Relaxed structures: Rb2ZrCl4Br2

In Rb2ZrCl4Br2, one Zr atom in 4 was replaced by In, Hf or Ta. All runs used one cell of 36 atoms, in which the atoms and the lattice relaxed.

Rb2ZrCl4Br2 (I4/m), relaxed in r2SCAN (VASP):
{"group": "I4/m", "cell": {"a": 7.29, "c": 10.68}, "sites": [["Br", "4e", 0, 0, 0.2481], ["Cl", "8h", 0.1995, 0.2735, 0], ["Rb", "4d", 0, 0.5, 0.25], ["Zr", "2a", 0, 0, 0]]}

Rb2ZrCl4Br2 (I4/m), relaxed in PBEsol (GPAW):
{"group": "I4/m", "cell": {"a": 7.215, "c": 10.543}, "sites": [["Br", "4e", 0, 0, 0.2497], ["Cl", "8h", 0.1978, 0.2763, 0], ["Rb", "4d", 0, 0.5, 0.25], ["Zr", "2a", 0, 0, 0]]}

In substituting for Zr in Rb2ZrCl4Br2 (I4/m), 1 in 4, spin-polarized, relaxed in r2SCAN (VASP):
{"group": "I4/m", "cell": {"a": 10.422, "c": 20.754}, "sites": [["Br", "4e", 0, 0, 0.1292], ["Br", "4e", 0, 0, 0.3729], ["Br", "8g", 0, 0.5, 0.1226], ["Cl", "8h", 0.0003, 0.2417, 0], ["Cl", "8h", 0.0012, 0.237, 0.5], ["Cl", "16i", 0.0475, 0.732, 0.2497], ["In", "2a", 0, 0, 0], ["Rb", "16i", 0.2464, 0.2477, 0.1173], ["Zr", "2b", 0, 0, 0.5], ["Zr", "4d", 0, 0.5, 0.25]]}

In substituting for Zr in Rb2ZrCl4Br2 (I4/m), 1 in 4, spin-polarized, relaxed in PBEsol (GPAW):
{"group": "I4/m", "cell": {"a": 10.322, "c": 20.394}, "sites": [["Br", "4e", 0, 0, 0.1306], ["Br", "4e", 0, 0, 0.3716], ["Br", "8g", 0, 0.5, 0.1213], ["Cl", "8h", 0.0003, 0.7566, 0], ["Cl", "8h", 0.0013, 0.2377, 0.5], ["Cl", "16i", 0.0482, 0.7325, 0.25], ["In", "2a", 0, 0, 0], ["Rb", "16i", 0.2453, 0.2469, 0.1171], ["Zr", "2b", 0, 0, 0.5], ["Zr", "4d", 0, 0.5, 0.25]]}

Hf substituting for Zr in Rb2ZrCl4Br2 (I4/m), 1 in 4, relaxed in r2SCAN (VASP):
{"group": "I4/m", "cell": {"a": 10.305, "c": 21.321}, "sites": [["Br", "4e", 0, 0, 0.1231], ["Br", "4e", 0, 0, 0.3758], ["Br", "8g", 0, 0.5, 0.1257], ["Cl", "8h", 0.0336, 0.2345, 0], ["Cl", "8h", 0.0339, 0.2371, 0.5], ["Cl", "16i", 0.0375, 0.7365, 0.2499], ["Hf", "2a", 0, 0, 0], ["Rb", "16i", 0.2497, 0.2498, 0.1245], ["Zr", "2b", 0, 0, 0.5], ["Zr", "4d", 0, 0.5, 0.25]]}

Hf substituting for Zr in Rb2ZrCl4Br2 (I4/m), 1 in 4, relaxed in PBEsol (GPAW):
{"group": "I4/m", "cell": {"a": 10.205, "c": 21.065}, "sites": [["Br", "4e", 0, 0, 0.1242], ["Br", "4e", 0, 0, 0.3751], ["Br", "8g", 0, 0.5, 0.1251], ["Cl", "8h", 0.0374, 0.2361, 0], ["Cl", "8h", 0.0375, 0.2373, 0.5], ["Cl", "16i", 0.0396, 0.7369, 0.25], ["Hf", "2a", 0, 0, 0], ["Rb", "16i", 0.2499, 0.7501, 0.1247], ["Zr", "2b", 0, 0, 0.5], ["Zr", "4d", 0, 0.5, 0.25]]}

Ta substituting for Zr in Rb2ZrCl4Br2 (I4/m), 1 in 4, spin-polarized, relaxed in r2SCAN (VASP):
{"group": "I4/m", "cell": {"a": 10.277, "c": 21.324}, "sites": [["Br", "4e", 0, 0, 0.1218], ["Br", "4e", 0, 0, 0.3759], ["Br", "8g", 0, 0.5, 0.1257], ["Cl", "8h", 0.0342, 0.2314, 0], ["Cl", "8h", 0.0382, 0.2371, 0.5], ["Cl", "16i", 0.0312, 0.738, 0.2499], ["Rb", "16i", 0.2487, 0.2489, 0.1258], ["Ta", "2a", 0, 0, 0], ["Zr", "2b", 0, 0, 0.5], ["Zr", "4d", 0, 0.5, 0.25]]}

Ta substituting for Zr in Rb2ZrCl4Br2 (I4/m), 1 in 4, spin-polarized, relaxed in PBEsol (GPAW):
{"group": "I4/m", "cell": {"a": 10.167, "c": 21.038}, "sites": [["Br", "4e", 0, 0, 0.1225], ["Br", "4e", 0, 0, 0.375], ["Br", "8g", 0, 0.5, 0.1248], ["Cl", "8h", 0.0369, 0.2322, 0], ["Cl", "8h", 0.0419, 0.2375, 0.5], ["Cl", "16i", 0.0307, 0.7392, 0.2499], ["Rb", "16i", 0.249, 0.2492, 0.1266], ["Ta", "2a", 0, 0, 0], ["Zr", "2b", 0, 0, 0.5], ["Zr", "4d", 0, 0.5, 0.25]]}
